Relaxed structures from a DFT study of these cases:
- the reaction RuCl2(PMe3)* + PMe3(g) → RuCl2(PMe3)2* at the added Ru atom (originally bonded to 3 Ru) on Ru(0001) with an adatom
- the added Ru atom (originally bonded to 3 Ru) carrying 2 Cl and 2 PMe3 on Ru(0001) with an adatom
- the added Ru atom (originally bonded to 3 Ru) carrying 2 Cl and 1 PMe3 on Ru(0001) with an adatom
- the etch reaction Ru(s) + 2 HCl(g) + 2 PMe3(g) → RuCl2(PMe3)2(g) + H2(g) of bulk Ru (P63/mmc)
- the reaction Ru* + 2 HCl(g) + 2 PMe3(g) → RuCl2(PMe3)2(g) + H2(g) at the added Ru atom (originally bonded to 3 Ru) on Ru(0001) with an adatom
- the reaction RuCl2(PMe3)2* → RuCl2(PMe3)2(g) at the added Ru atom (originally bonded to 3 Ru) on Ru(0001) with an adatom

They can include metastable forms and reference structures, such as a clean host or a free molecule. Learned potentials proposed many of the starting structures, and made any amorphous part.

A slab (C6Cl2H18P2Ru76), relaxed in r2SCAN+rVV10 with the first 25 atoms held:
104
Lattice="13.485 0 0 6.7425 11.6784 0 0 0 25" pbc="T T F"
Ru 0 0 6
Ru 2.697 0 6
Ru 5.394 0 6
Ru 8.091 0 6
Ru 10.788 0 6
Ru 1.349 2.336 6
Ru 4.045 2.336 6
Ru 6.742 2.336 6
Ru 9.44 2.336 6
Ru 12.137 2.336 6
Ru 2.697 4.671 6
Ru 5.394 4.671 6
Ru 8.091 4.671 6
Ru 10.788 4.671 6
Ru 13.485 4.671 6
Ru 4.045 7.007 6
Ru 6.742 7.007 6
Ru 9.44 7.007 6
Ru 12.137 7.007 6
Ru 14.834 7.007 6
Ru 5.394 9.343 6
Ru 8.091 9.343 6
Ru 10.788 9.343 6
Ru 13.485 9.343 6
Ru 16.182 9.343 6
Ru 10.788 1.559 8.05
Ru 8.078 6.222 8.023
Ru 10.794 6.219 8.044
Ru 13.49 6.233 8.039
Ru 9.432 8.567 8.037
Ru 8.087 10.902 8.049
Ru 10.795 10.905 8.033
Ru 16.184 10.9 8.046
Ru 18.881 10.898 8.049
Ru 2.7 1.554 8.075
Ru 5.399 1.555 8.051
Ru 8.095 1.56 8.055
Ru 13.485 1.557 8.054
Ru 4.044 3.889 8.052
Ru 6.747 3.889 8.051
Ru 9.438 3.887 8.062
Ru 12.132 3.891 8.05
Ru 14.837 3.89 8.067
Ru 5.395 6.233 8.057
Ru 16.186 6.23 8.052
Ru 6.735 8.558 8.063
Ru 12.14 8.563 8.085
Ru 14.831 8.565 8.05
Ru 17.534 8.564 8.053
Ru 13.485 10.894 8.054
Ru 2.703 0.005 10.11
Ru 5.406 0.016 10.098
Ru 8.097 0.009 10.1
Ru 13.461 0.019 10.098
Ru 4.064 2.339 10.11
Ru 6.743 2.333 10.107
Ru 9.441 2.326 10.109
Ru 12.14 2.318 10.103
Ru 14.83 2.341 10.111
Ru 2.706 4.675 10.106
Ru 5.398 4.665 10.1
Ru 8.082 4.665 10.098
Ru 10.785 4.669 10.126
Ru 13.52 4.65 10.094
Ru 6.733 6.995 10.113
Ru 9.432 7.001 10.084
Ru 12.113 7.025 10.142
Ru 14.861 7.002 10.097
Ru 17.522 7.007 10.105
Ru 10.801 9.319 10.107
Ru 16.195 9.344 10.099
Ru 8.085 9.361 10.109
Ru 13.512 9.356 10.123
Ru 18.861 9.356 10.104
Ru 17.529 11.677 10.102
Cl 11.628 5.705 12.276
Cl 9.175 9.888 12.282
Ru 10.511 7.835 12.382
H 7.066 6.354 12.459
H 13.647 9.775 12.555
H 6.92 8.091 12.847
H 14.11 8.082 12.842
C 7.178 7.109 13.25
C 13.69 8.976 13.309
H 9.066 4.717 13.493
P 8.911 7.095 13.829
P 12.004 8.628 13.916
H 11.519 10.983 13.943
H 6.491 6.858 14.062
H 14.352 9.307 14.116
C 9.094 5.365 14.373
C 11.6 10.218 14.718
H 10.051 5.218 14.873
H 12.847 6.606 14.914
H 8.279 5.094 15.047
H 8.389 9.035 15.161
H 10.643 10.159 15.236
C 12.424 7.527 15.319
C 8.677 8.01 15.399
H 12.381 10.505 15.425
H 11.541 7.266 15.901
H 7.881 7.549 15.989
H 9.589 8.034 15.992
H 13.159 7.996 15.976

A slab (C6Cl2H18P2Ru76), relaxed in r2SCAN+rVV10 with the first 25 atoms held:
104
Lattice="13.485 0 0 6.7425 11.6784 0 0 0 25" pbc="T T F"
Ru 0 0 6
Ru 2.697 0 6
Ru 5.394 0 6
Ru 8.091 0 6
Ru 10.788 0 6
Ru 1.349 2.336 6
Ru 4.045 2.336 6
Ru 6.742 2.336 6
Ru 9.44 2.336 6
Ru 12.137 2.336 6
Ru 2.697 4.671 6
Ru 5.394 4.671 6
Ru 8.091 4.671 6
Ru 10.788 4.671 6
Ru 13.485 4.671 6
Ru 4.045 7.007 6
Ru 6.742 7.007 6
Ru 9.44 7.007 6
Ru 12.137 7.007 6
Ru 14.834 7.007 6
Ru 5.394 9.343 6
Ru 8.091 9.343 6
Ru 10.788 9.343 6
Ru 13.485 9.343 6
Ru 16.182 9.343 6
Ru 9.421 3.887 8.032
Ru 12.15 3.876 8.033
Ru 14.826 3.895 8.049
Ru 5.392 6.229 8.049
Ru 12.132 8.573 8.025
Ru 14.835 8.564 8.048
Ru 17.529 8.562 8.049
Ru 2.693 1.555 8.057
Ru 5.393 1.555 8.053
Ru 8.09 1.556 8.072
Ru 10.79 1.554 8.051
Ru 13.485 1.552 8.069
Ru 4.041 3.891 8.051
Ru 6.739 3.893 8.052
Ru 8.089 6.229 8.063
Ru 10.788 6.238 8.059
Ru 13.487 6.226 8.062
Ru 16.183 6.228 8.052
Ru 6.743 8.564 8.05
Ru 9.436 8.562 8.054
Ru 8.087 10.899 8.055
Ru 10.782 10.896 8.069
Ru 13.488 10.901 8.058
Ru 16.182 10.901 8.052
Ru 18.878 10.901 8.051
Ru 2.687 0.002 10.109
Ru 5.398 0.015 10.106
Ru 1.364 2.339 10.109
Ru 4.038 2.337 10.105
Ru 6.724 2.328 10.109
Ru 9.423 2.329 10.103
Ru 12.138 2.333 10.121
Ru 2.696 4.663 10.101
Ru 5.376 4.67 10.1
Ru 8.057 4.665 10.11
Ru 10.779 4.668 10.06
Ru 13.472 4.699 10.123
Ru 4.051 7.007 10.103
Ru 6.732 7.019 10.101
Ru 9.414 6.973 10.124
Ru 12.159 7.004 10.116
Ru 14.865 7.011 10.103
Ru 5.391 9.339 10.103
Ru 8.08 9.343 10.104
Ru 10.79 9.345 10.13
Ru 16.19 9.349 10.101
Ru 13.5 9.359 10.092
Ru 6.742 11.662 10.111
Ru 14.831 11.669 10.111
Ru 17.528 11.654 10.101
Cl 11.068 3.257 12.268
Cl 11.638 8.14 12.332
H 7.702 5.282 12.355
Ru 11.345 5.725 12.352
H 15.014 6.185 12.428
H 14.167 3.517 12.998
H 8.428 3.799 13.044
H 8.524 7.876 13.055
H 14.265 7.611 13.188
C 8.129 4.825 13.262
C 14.572 6.577 13.353
P 13.13 5.547 13.801
P 9.561 5.824 13.795
C 13.877 3.895 13.982
H 7.346 4.821 14.026
C 8.814 7.47 14.028
H 15.331 6.542 14.138
H 13.156 3.202 14.415
H 9.534 8.151 14.48
H 14.762 3.953 14.62
H 7.93 7.392 14.665
H 10.164 4.252 15.549
C 9.701 5.24 15.527
C 12.949 6.046 15.555
H 12.485 7.032 15.615
H 8.707 5.175 15.974
H 13.933 6.09 16.027
H 12.335 5.328 16.093
H 10.303 5.93 16.113

A slab (C6Cl2H18P2Ru76), relaxed in r2SCAN+rVV10 with the first 25 atoms held:
104
Lattice="13.485 0 0 6.7425 11.6784 0 0 0 25" pbc="T T F"
Ru 0 0 6
Ru 2.697 0 6
Ru 5.394 0 6
Ru 8.091 0 6
Ru 10.788 0 6
Ru 1.349 2.336 6
Ru 4.045 2.336 6
Ru 6.742 2.336 6
Ru 9.44 2.336 6
Ru 12.137 2.336 6
Ru 2.697 4.671 6
Ru 5.394 4.671 6
Ru 8.091 4.671 6
Ru 10.788 4.671 6
Ru 13.485 4.671 6
Ru 4.045 7.007 6
Ru 6.742 7.007 6
Ru 9.44 7.007 6
Ru 12.137 7.007 6
Ru 14.834 7.007 6
Ru 5.394 9.343 6
Ru 8.091 9.343 6
Ru 10.788 9.343 6
Ru 13.485 9.343 6
Ru 16.182 9.343 6
Ru 13.481 1.555 8.05
Ru 9.427 3.887 8.022
Ru 12.142 3.884 8.045
Ru 14.838 3.897 8.04
Ru 10.781 6.231 8.037
Ru 6.745 8.563 8.049
Ru 9.435 8.567 8.049
Ru 12.144 8.57 8.034
Ru 17.532 8.564 8.046
Ru 18.879 10.902 8.05
Ru 2.701 1.555 8.067
Ru 5.392 1.554 8.051
Ru 8.095 1.553 8.051
Ru 10.787 1.551 8.063
Ru 4.049 3.894 8.052
Ru 6.744 3.898 8.057
Ru 5.397 6.229 8.053
Ru 8.083 6.222 8.064
Ru 13.488 6.228 8.084
Ru 16.18 6.23 8.05
Ru 14.834 8.559 8.053
Ru 8.091 10.9 8.054
Ru 10.79 10.897 8.075
Ru 13.49 10.899 8.051
Ru 16.185 10.903 8.055
Ru 2.693 0.005 10.111
Ru 5.411 0.003 10.109
Ru 1.384 2.316 10.094
Ru 4.055 2.341 10.107
Ru 6.746 2.329 10.1
Ru 9.431 2.33 10.097
Ru 12.133 2.333 10.126
Ru 2.724 4.668 10.097
Ru 5.385 4.671 10.105
Ru 8.083 4.66 10.113
Ru 10.782 4.666 10.085
Ru 13.463 4.687 10.141
Ru 4.058 7.008 10.099
Ru 6.725 7.019 10.103
Ru 9.432 7.024 10.109
Ru 12.15 6.985 10.105
Ru 14.861 7.02 10.121
Ru 5.393 9.341 10.102
Ru 10.794 9.349 10.11
Ru 16.187 9.35 10.1
Ru 8.068 9.362 10.098
Ru 13.499 9.359 10.099
Ru 6.746 11.661 10.103
Ru 14.834 11.676 10.108
Ru 17.532 11.668 10.109
Cl 12.982 3.376 12.276
Cl 10.535 7.564 12.276
Ru 11.87 5.509 12.382
H 8.462 3.935 12.47
H 15.07 7.364 12.585
H 8.272 5.683 12.78
H 15.464 5.659 12.895
C 8.545 4.724 13.23
C 15.069 6.571 13.346
H 10.49 2.397 13.603
P 10.269 4.782 13.832
P 13.36 6.292 13.925
H 12.949 8.659 13.885
H 7.85 4.498 14.043
H 15.724 6.885 14.164
C 10.493 3.083 14.452
C 12.988 7.912 14.681
H 11.45 2.985 14.966
H 14.109 4.265 14.99
H 9.681 2.82 15.133
H 9.685 6.764 15.075
H 12.018 7.896 15.176
C 13.718 5.213 15.363
C 9.995 5.757 15.36
H 13.761 8.193 15.399
H 12.818 5.005 15.941
H 9.207 5.303 15.964
H 14.463 5.671 16.018
H 10.903 5.831 15.956

A slab (C6Cl2H18P2Ru76), relaxed in r2SCAN+rVV10 with the first 25 atoms held:
104
Lattice="13.485 0 0 6.7425 11.6784 0 0 0 25" pbc="T T F"
Ru 0 0 6
Ru 2.697 0 6
Ru 5.394 0 6
Ru 8.091 0 6
Ru 10.788 0 6
Ru 1.349 2.336 6
Ru 4.045 2.336 6
Ru 6.742 2.336 6
Ru 9.44 2.336 6
Ru 12.137 2.336 6
Ru 2.697 4.671 6
Ru 5.394 4.671 6
Ru 8.091 4.671 6
Ru 10.788 4.671 6
Ru 13.485 4.671 6
Ru 4.045 7.007 6
Ru 6.742 7.007 6
Ru 9.44 7.007 6
Ru 12.137 7.007 6
Ru 14.834 7.007 6
Ru 5.394 9.343 6
Ru 8.091 9.343 6
Ru 10.788 9.343 6
Ru 13.485 9.343 6
Ru 16.182 9.343 6
Ru 10.788 1.559 8.05
Ru 12.133 3.891 8.05
Ru 8.079 6.222 8.022
Ru 10.793 6.22 8.045
Ru 13.489 6.232 8.039
Ru 9.433 8.566 8.037
Ru 8.087 10.903 8.049
Ru 10.795 10.906 8.034
Ru 16.184 10.9 8.046
Ru 18.882 10.898 8.049
Ru 2.699 1.554 8.074
Ru 5.399 1.556 8.051
Ru 8.094 1.56 8.055
Ru 13.485 1.557 8.054
Ru 4.044 3.89 8.051
Ru 6.747 3.888 8.051
Ru 9.438 3.887 8.063
Ru 14.837 3.891 8.067
Ru 5.395 6.233 8.058
Ru 16.186 6.229 8.052
Ru 6.735 8.558 8.063
Ru 12.14 8.564 8.085
Ru 14.831 8.566 8.05
Ru 17.534 8.565 8.053
Ru 13.485 10.894 8.053
Ru 2.702 0.008 10.109
Ru 5.408 0.016 10.098
Ru 8.097 0.008 10.1
Ru 13.463 0.02 10.098
Ru 4.062 2.338 10.109
Ru 6.743 2.334 10.108
Ru 9.44 2.325 10.109
Ru 12.14 2.318 10.103
Ru 14.83 2.34 10.11
Ru 2.707 4.676 10.107
Ru 5.397 4.665 10.1
Ru 8.082 4.666 10.097
Ru 10.785 4.669 10.126
Ru 13.52 4.652 10.094
Ru 6.735 6.996 10.113
Ru 9.433 7.004 10.086
Ru 12.114 7.023 10.141
Ru 14.861 7.003 10.096
Ru 17.522 7.007 10.105
Ru 10.802 9.319 10.106
Ru 16.194 9.344 10.099
Ru 8.083 9.36 10.108
Ru 13.511 9.355 10.121
Ru 18.861 9.355 10.103
Ru 17.529 11.677 10.102
Cl 11.638 5.706 12.274
Cl 9.192 9.894 12.275
Ru 10.527 7.839 12.383
H 7.105 6.299 12.462
H 13.698 9.731 12.576
H 6.934 8.044 12.797
H 14.121 8.03 12.873
C 7.199 7.077 13.232
C 13.716 8.934 13.333
H 9.123 4.723 13.565
P 8.924 7.107 13.83
P 12.016 8.625 13.924
H 11.581 10.989 13.913
H 6.503 6.845 14.044
H 14.375 9.253 14.147
C 9.134 5.397 14.425
C 11.632 10.233 14.699
H 10.091 5.283 14.935
H 12.802 6.598 14.96
H 8.321 5.132 15.103
H 8.366 9.077 15.104
H 10.665 10.202 15.2
C 12.4 7.535 15.347
C 8.666 8.062 15.372
H 12.407 10.514 15.416
H 11.507 7.307 15.927
H 7.876 7.607 15.973
H 13.143 7.996 16.002
H 9.577 8.116 15.966

A molecule (C6Cl2H18P2Ru), relaxed in r2SCAN+rVV10:
29
C6Cl2H18P2Ru
Ru -0.302 1.624 0.025
Cl -1.538 1.805 1.999
Cl 0.774 2.297 -1.935
P -1.431 -0.017 -0.79
C -1.766 -1.47 0.255
C -3.105 0.592 -1.182
C -0.893 -0.755 -2.367
H -2.508 -2.118 -0.218
H -2.133 -1.129 1.223
H -0.851 -2.044 0.404
H -3.705 -0.19 -1.653
H -3.032 1.441 -1.862
H -3.582 0.921 -0.259
H -0.807 0.037 -3.109
H 0.087 -1.217 -2.257
H -1.612 -1.507 -2.699
P 1.346 0.475 0.798
C 1.118 -0.453 2.348
C 2.175 -0.728 -0.289
C 2.691 1.633 1.216
H 0.367 -1.231 2.22
H 2.06 -0.908 2.66
H 0.759 0.233 3.114
H 2.387 -0.249 -1.245
H 1.527 -1.589 -0.459
H 3.103 -1.077 0.168
H 3.534 1.105 1.667
H 3.013 2.14 0.306
H 2.322 2.379 1.921

A molecule (C6Cl2H18P2Ru, net moment 2 μB), relaxed in r2SCAN+rVV10:
29
C6Cl2H18P2Ru
Ru -0.001 -0.001 0.007
Cl -0.041 -2.308 -0.291
Cl 0.042 2.308 0.283
P -2.328 0.164 -0.254
C -3.177 0.936 1.163
C -2.836 1.228 -1.644
C -3.286 -1.358 -0.528
H -2.724 1.909 1.351
H -3.044 0.315 2.05
H -4.244 1.056 0.966
H -3.922 1.332 -1.685
H -2.376 2.208 -1.518
H -2.483 0.797 -2.581
H -2.918 -1.861 -1.421
H -4.348 -1.135 -0.638
H -3.135 -2.035 0.312
P 2.327 -0.165 0.26
C 2.846 -1.271 1.613
C 3.173 -0.886 -1.184
C 3.28 1.351 0.58
H 3.932 -1.374 1.644
H 2.386 -2.247 1.46
H 2.497 -0.87 2.566
H 4.241 -1.011 -0.995
H 3.037 -0.236 -2.048
H 2.722 -1.854 -1.404
H 3.12 2.057 -0.234
H 2.916 1.82 1.494
H 4.344 1.13 0.676
